Relaxed surfaces of Tb2FeC4 (Ibam)

Miller indices refer to the conventional cell with roughly a = 7.5 Å, b = 9.7 Å, c = 5.0 Å. A slab's termination, or an adsorbate's site, needn't be the most stable one. Unless it was free, the lattice is the bulk crystal's, which may come from another functional.

A (010) slab (32 C, 8 Fe and 16 Tb atoms), relaxed in RPBE:
56
Lattice="5.0941 0 0 0 15.0275 0 0 0 23.1144" pbc="T T F"
C 0 1.214 7.826
Tb 2.547 1.202 7.82
Tb 0 6.312 7.82
C 2.547 6.301 7.826
C 0 8.727 7.826
Tb 2.547 8.716 7.82
Tb 0 13.826 7.82
C 2.547 13.814 7.826
C 0 2.514 8.279
C 2.547 5 8.279
C 0 10.028 8.279
C 2.547 12.514 8.279
Fe 1.273 3.757 9.106
Fe 3.821 3.757 9.106
Fe 1.273 11.271 9.106
Fe 3.821 11.271 9.106
C 2.547 2.555 9.883
C 0 4.959 9.883
C 2.547 10.069 9.883
C 0 12.473 9.883
C 2.547 1.237 10.339
C 0 6.277 10.339
C 2.547 8.751 10.339
C 0 13.79 10.339
Tb 0 1.186 10.522
Tb 2.547 6.328 10.522
Tb 0 8.699 10.522
Tb 2.547 13.842 10.522
Tb 2.547 2.571 12.592
Tb 0 4.942 12.592
Tb 2.547 10.085 12.592
Tb 0 12.456 12.592
C 0 2.519 12.776
C 2.547 4.994 12.776
C 0 10.033 12.776
C 2.547 12.508 12.776
C 0 1.202 13.232
C 2.547 6.311 13.232
C 0 8.716 13.232
C 2.547 13.825 13.232
Fe 1.274 0 14.009
Fe 3.821 0 14.009
Fe 1.274 7.514 14.009
Fe 3.821 7.514 14.009
C 2.547 1.243 14.835
C 0 6.271 14.835
C 2.547 8.756 14.835
C 0 13.785 14.835
C 2.547 2.543 15.288
Tb 0 2.555 15.294
C 0 4.97 15.288
Tb 2.547 4.958 15.294
Tb 0 10.069 15.294
C 2.547 10.057 15.288
C 0 12.484 15.288
Tb 2.547 12.472 15.294

A (010) slab with CO added as an adsorbate (33 C, 8 Fe, 1 O and 16 Tb atoms), relaxed in RPBE with the first 28 atoms held:
58
Lattice="5.0941 0 0 0 15.0275 0 0 0 23.1144" pbc="T T F"
C 0 1.214 6.576
Tb 2.547 1.202 6.57
Tb 0 6.312 6.57
C 2.547 6.301 6.576
C 0 8.727 6.576
Tb 2.547 8.716 6.57
Tb 0 13.826 6.57
C 2.547 13.814 6.576
C 0 2.514 7.029
C 2.547 5 7.029
C 0 10.028 7.029
C 2.547 12.514 7.029
Fe 1.273 3.757 7.856
Fe 3.821 3.757 7.856
Fe 1.273 11.271 7.856
Fe 3.821 11.271 7.856
C 2.547 2.555 8.633
C 0 4.959 8.633
C 2.547 10.069 8.633
C 0 12.473 8.633
C 2.547 1.237 9.089
C 0 6.277 9.089
C 2.547 8.751 9.089
C 0 13.79 9.089
Tb 0 1.186 9.272
Tb 2.547 6.328 9.272
Tb 0 8.699 9.272
Tb 2.547 13.842 9.272
Tb 2.55 2.618 11.337
Tb 2.544 10.107 11.326
Tb 5.092 12.493 11.338
C 0.003 2.57 11.518
Tb 0.001 5.011 11.454
C 5.09 10.084 11.48
C 2.545 12.506 11.514
C 2.549 5.058 11.603
C 0.001 1.244 11.94
C 5.088 8.792 11.934
C 2.547 13.831 11.945
C 2.54 6.372 12.061
Fe 1.274 0.017 12.699
Fe 3.82 0.018 12.696
Fe 1.245 7.607 12.82
Fe 3.829 7.616 12.823
C 2.548 1.242 13.543
C 2.538 8.875 13.559
C 5.093 13.819 13.572
C 0.008 6.183 13.88
C 2.551 2.53 14.013
C 2.537 10.163 13.986
Tb 2.541 12.546 14.046
Tb 0.005 2.49 14.061
C 0.006 4.804 14.093
Tb 2.553 4.915 14.123
C 5.089 12.545 14.073
Tb 5.086 10.038 14.173
C 5.064 7.479 14.418
O 5.074 8.108 15.554

A (010) slab with CO added as an adsorbate (33 C, 8 Fe, 1 O and 16 Tb atoms), relaxed in RPBE with the first 28 atoms held:
58
Lattice="5.0941 0 0 0 15.0275 0 0 0 23.1144" pbc="T T F"
C 0 1.214 6.576
Tb 2.547 1.202 6.57
Tb 0 6.312 6.57
C 2.547 6.301 6.576
C 0 8.727 6.576
Tb 2.547 8.716 6.57
Tb 0 13.826 6.57
C 2.547 13.814 6.576
C 0 2.514 7.029
C 2.547 5 7.029
C 0 10.028 7.029
C 2.547 12.514 7.029
Fe 1.273 3.757 7.856
Fe 3.821 3.757 7.856
Fe 1.273 11.271 7.856
Fe 3.821 11.271 7.856
C 2.547 2.555 8.633
C 0 4.959 8.633
C 2.547 10.069 8.633
C 0 12.473 8.633
C 2.547 1.237 9.089
C 0 6.277 9.089
C 2.547 8.751 9.089
C 0 13.79 9.089
Tb 0 1.186 9.272
Tb 2.547 6.328 9.272
Tb 0 8.699 9.272
Tb 2.547 13.842 9.272
Tb 2.594 2.567 11.327
Tb 0.041 4.947 11.328
Tb 2.505 10.083 11.326
Tb 5.046 12.463 11.328
C 0.045 2.546 11.518
C 2.502 12.483 11.518
C 2.617 5.014 11.572
C 5.024 10.014 11.569
C 0.01 1.215 11.93
C 2.538 13.813 11.93
C 2.544 6.3 12.048
C 0.017 8.73 12.045
Fe 1.274 0.001 12.719
Fe 3.821 0 12.668
Fe 1.275 7.516 12.76
Fe 3.817 7.511 13.227
C 2.569 1.209 13.551
C 0.174 6.122 13.586
C 2.376 8.909 13.587
C 5.073 13.82 13.552
Tb 0.089 2.452 14.048
C 2.626 2.494 14.043
C 0.144 4.843 14.013
C 2.407 10.187 14.017
C 5.017 12.533 14.041
Tb 2.459 12.576 14.049
Tb 2.663 4.9 14.102
Tb 4.98 10.125 14.095
C 3.792 7.483 14.955
O 3.753 7.43 16.148
